Tetragonal KSrZr2O6 from first principles

This crystal was modelled from KSrNb2O6 (P4/mmm; itself a constructed crystal) by replacing Nb by Zr.

How was it computed?
PBEsol: plane-wave DFT (our DFT code), gave the structure
HSE06: hybrid DFT (our DFT code), relaxed for itself
SevenNet-0: machine-learned potential, relaxed for itself

Computing times, on virtual CPUs of a shared AMD EPYC server
Method | k-points | One run
PBEsol (our DFT code) | 6×6×8 | 25 s on 1 CPU
r2SCAN (our DFT code) | 6×6×8 | 38 s on 1 CPU
OFR2 (VASP) | 6×6×8 | not given
HSE06 (our DFT code) | 6×6×8 | 44 s on 6 CPUs
SevenNet-0 | n/a | under 1 s on 1 CPU
One run is the wall time to compute the 10-atom cell from scratch, at fixed geometry with those k-points, plus any analysis of its bands, orbitals and charges, which differs between methods.

HSE06 tends to make a metal's bands too wide and its moments too large, so a GGA is often nearer to measurement. The density of states is a broadened average over interpolated bands, and can be 20% or more from the value at the Fermi level itself.

Where are the atoms?
The crystal is tetragonal (P4/mmm). Its primitive cell in JSON:
{"lattice_angstrom": [[5.8696, 0.0, 0.0], [0.0, 5.8696, 0.0], [0.0, 0.0, 4.1422]], "species": ["O", "O", "O", "O", "O", "O", "K", "Sr", "Zr", "Zr"], "fractional": [[0.0, 0.5, 0.0], [0.5, 0.0, 0.0], [0.2611, 0.2611, 0.5], [0.7389, 0.7389, 0.5], [0.7389, 0.2611, 0.5], [0.2611, 0.7389, 0.5], [0.0, 0.0, 0.0], [0.5, 0.5, 0.0], [0.0, 0.5, 0.5], [0.5, 0.0, 0.5]]}

What is known of its stability?
At 0 K, PBEsol finds it unstable, with imaginary vibration at the zone centre (down to 51i cm⁻¹), though HSE06 finds no imaginary vibration at the zone centre.

What does the calculation predict?
Property | Method and value
Formation energy (eV/atom) | PBEsol gives −2.914, HSE06 gives −2.867, SevenNet-0 gives −2.831
Volume per atom (Å³) | PBEsol gives 14.27, HSE06 gives 14.34, SevenNet-0 gives 14.99
Density of states at E_F (states/eV per atom) | PBEsol gives 0.57, HSE06 gives 0.45
Highest phonon at Γ (cm⁻¹) | PBEsol gives 755, HSE06 gives 760, SevenNet-0 gives 695

It has no band gap in PBEsol, and the states at the Fermi level are mainly O p. It has none in HSE06 either.